Relaxed structures: R-3m CdCl2(0001) on Fm-3m PbTe(100)

5 cells of CdCl2(0001) on 3 of PbTe(100), with [10-10] along [001]; the film is strained by +1.7% and −2.2% in the plane and +0.5% along its normal. The learned potential PET-MAD placed the film on the substrate, for up to three pairs of terminations. DFT then relaxed up to 6 Å on each side of the interface, with the rest of the substrate held and the rest of the film rigid, and the same atoms of each slab alone.

The interface (20 Cd, 40 Cl, 21 Pb and 21 Te atoms), relaxed in r2SCAN+rVV10:
102
Lattice="4.6017 4.6017 0 -9.2034 4.6017 0 0 0 57.6" pbc="T T F"
Te -2.306 2.303 7.216
Te 2.296 2.303 7.216
Te -2.306 6.905 7.216
Pb -0.006 0.011 7.366
Pb -4.607 4.613 7.366
Pb -0.006 4.613 7.366
Pb -2.298 2.302 10.338
Pb -6.9 6.903 10.338
Pb -2.298 6.903 10.338
Te -4.602 4.597 10.438
Te 0 4.597 10.438
Te -4.602 9.199 10.438
Pb 0 0 13.731
Te -2.301 2.301 13.731
Te 2.301 2.301 13.731
Pb -4.602 4.602 13.731
Pb 0 4.602 13.731
Te -2.301 6.902 13.731
Te 0 0 16.985
Pb -2.301 2.301 16.985
Pb 2.301 2.301 16.985
Te -4.602 4.602 16.985
Te 0 4.602 16.985
Pb -2.301 6.902 16.985
Pb 0 0 20.239
Te -2.301 2.301 20.239
Te 2.301 2.301 20.239
Pb -4.602 4.602 20.239
Pb 0 4.602 20.239
Te -2.301 6.902 20.239
Te -9.195 4.601 23.54
Te -4.608 4.587 23.535
Te 0 4.593 23.538
Pb -2.299 2.291 23.599
Pb -6.894 6.9 23.601
Pb -2.305 6.887 23.599
Pb -4.593 4.591 26.61
Pb 0.009 4.592 26.613
Pb -4.592 9.193 26.614
Te -2.3 2.293 26.712
Te -6.881 6.913 26.713
Te -2.314 6.877 26.713
Cl -5.414 3.259 30.041
Cl -1.746 4.17 30.04
Cl 0.954 1.359 30.088
Cl 1.906 5.035 30.066
Cl -4.539 6.916 30.05
Cd -3.297 2.61 31.472
Cd 0.365 3.526 31.524
Cd 4.043 4.434 31.543
Cd -6.068 5.371 31.5
Cd -2.383 6.299 31.459
Cl -1.189 1.993 32.945
Cl -7.596 3.812 32.932
Cl -3.914 4.754 32.916
Cl -0.251 5.687 32.922
Cl 2.504 2.888 32.955
Cl -3.26 2.654 35.877
Cl 0.421 3.574 35.877
Cl 4.102 4.494 35.877
Cl -6.021 5.415 35.877
Cl -2.34 6.335 35.877
Cd -1.12 2.035 37.323
Cd 2.562 2.955 37.323
Cd -7.562 3.875 37.323
Cd -3.881 4.796 37.323
Cd -0.199 5.716 37.323
Cl 1.022 1.416 38.768
Cl -5.42 3.256 38.768
Cl -1.739 4.177 38.768
Cl 1.942 5.097 38.768
Cl -4.5 6.938 38.768
Cl -1.113 2.04 41.699
Cl 2.568 2.96 41.699
Cl -7.555 3.881 41.699
Cl -3.874 4.801 41.699
Cl -0.193 5.722 41.699
Cd 1.028 1.421 43.145
Cd -5.415 3.262 43.145
Cd -1.733 4.182 43.145
Cd 1.948 5.102 43.145
Cd -4.494 6.943 43.145
Cl -3.273 2.643 44.59
Cl 0.409 3.563 44.59
Cl 4.09 4.483 44.59
Cl -6.034 5.404 44.59
Cl -2.352 6.324 44.59
Cl 1.069 1.463 47.522
Cl -5.373 3.303 47.522
Cl -1.692 4.224 47.522
Cl 1.99 5.144 47.522
Cl -4.453 6.985 47.522
Cd -3.234 2.683 48.964
Cd 0.447 3.603 48.964
Cd 4.129 4.523 48.964
Cd -5.995 5.444 48.964
Cd -2.314 6.364 48.964
Cl -1.094 2.062 50.412
Cl 2.588 2.983 50.412
Cl -7.536 3.903 50.412
Cl -3.855 4.823 50.412
Cl -0.173 5.744 50.412

The strained slab of R-3m CdCl2(0001) alone (20 Cd and 40 Cl atoms), relaxed in r2SCAN+rVV10:
60
Lattice="4.6017 4.6017 0 -9.2034 4.6017 0 0 0 33.6" pbc="T T F"
Cl 0.989 1.378 6.607
Cl -5.454 3.218 6.607
Cl -1.772 4.139 6.607
Cl 1.909 5.059 6.607
Cl -4.533 6.9 6.607
Cd -3.311 2.599 8.056
Cd 0.371 3.52 8.056
Cd 4.052 4.44 8.056
Cd -6.072 5.36 8.056
Cd -2.39 6.28 8.056
Cl -1.17 1.978 9.496
Cl 2.511 2.899 9.496
Cl -7.612 3.819 9.496
Cl -3.931 4.739 9.496
Cl -0.25 5.66 9.496
Cl -3.267 2.642 12.458
Cl 0.415 3.562 12.458
Cl 4.096 4.483 12.458
Cl -6.028 5.403 12.458
Cl -2.346 6.324 12.458
Cd -1.126 2.023 13.904
Cd 2.555 2.943 13.904
Cd -7.569 3.864 13.904
Cd -3.887 4.784 13.904
Cd -0.206 5.704 13.904
Cl 1.016 1.404 15.35
Cl -5.427 3.245 15.35
Cl -1.745 4.165 15.35
Cl 1.936 5.085 15.35
Cl -4.506 6.926 15.35
Cl -1.119 2.029 18.28
Cl 2.562 2.949 18.28
Cl -7.562 3.869 18.28
Cl -3.88 4.79 18.28
Cl -0.199 5.71 18.28
Cd 1.021 1.41 19.726
Cd -5.421 3.25 19.726
Cd -1.74 4.17 19.726
Cd 1.942 5.091 19.726
Cd -4.501 6.931 19.726
Cl -3.279 2.631 21.171
Cl 0.402 3.552 21.171
Cl 4.083 4.472 21.171
Cl -6.04 5.392 21.171
Cl -2.359 6.312 21.171
Cl 1.063 1.451 24.103
Cl -5.38 3.292 24.103
Cl -1.698 4.212 24.103
Cl 1.983 5.132 24.103
Cl -4.459 6.973 24.103
Cd -3.24 2.671 25.546
Cd 0.441 3.591 25.546
Cd 4.122 4.512 25.546
Cd -6.001 5.432 25.546
Cd -2.32 6.352 25.546
Cl -1.1 2.051 26.993
Cl 2.581 2.971 26.993
Cl -7.543 3.892 26.993
Cl -3.861 4.812 26.993
Cl -0.18 5.732 26.993
